Relaxed crystal structures

Er2TeS (R3m), relaxed in r2SCAN+rVV10:
{"group": "R3m", "cell": {"a": 3.948, "c": 20.986}, "sites": [["Er", "3a", 0, 0, 0], ["Er", "3a", 0, 0, 0.1952], ["Te", "3a", 0, 0, 0.4302], ["S", "3a", 0, 0, 0.6005]]}

CeTe2S (Cmcm), relaxed in r2SCAN+rVV10:
{"group": "Cmcm", "cell": {"a": 4.247, "b": 24.972, "c": 4.245}, "sites": [["Ce", "4c", 0, 0.1823, 0.25], ["Te", "4c", 0, 0.5754, 0.25], ["Te", "4c", 0, 0.9246, 0.25], ["S", "4c", 0, 0.2953, 0.25]]}

Ta2TeS3 (Imm2), relaxed in r2SCAN+rVV10:
{"group": "Imm2", "cell": {"a": 3.366, "b": 26.246, "c": 5.881}, "sites": [["Ta", "2a", 0, 0, 0], ["Ta", "2b", 0, 0.5, 0.0178], ["Ta", "4d", 0, 0.2506, 0.0116], ["Te", "4d", 0, 0.3267, 0.6814], ["S", "4d", 0, 0.0574, 0.3396], ["S", "4d", 0, 0.1944, 0.678], ["S", "4d", 0, 0.4405, 0.3426]]}

W2TeS3 (Imm2), relaxed in r2SCAN+rVV10:
{"group": "Imm2", "cell": {"a": 3.256, "b": 27.102, "c": 5.599}, "sites": [["W", "2a", 0, 0, 0.0046], ["W", "2b", 0, 0.5, 0.005], ["W", "4d", 0, 0.2501, 0.0208], ["Te", "4d", 0, 0.3224, 0.6869], ["S", "4d", 0, 0.0566, 0.3392], ["S", "4d", 0, 0.1952, 0.6884], ["S", "4d", 0, 0.4431, 0.3379]]}
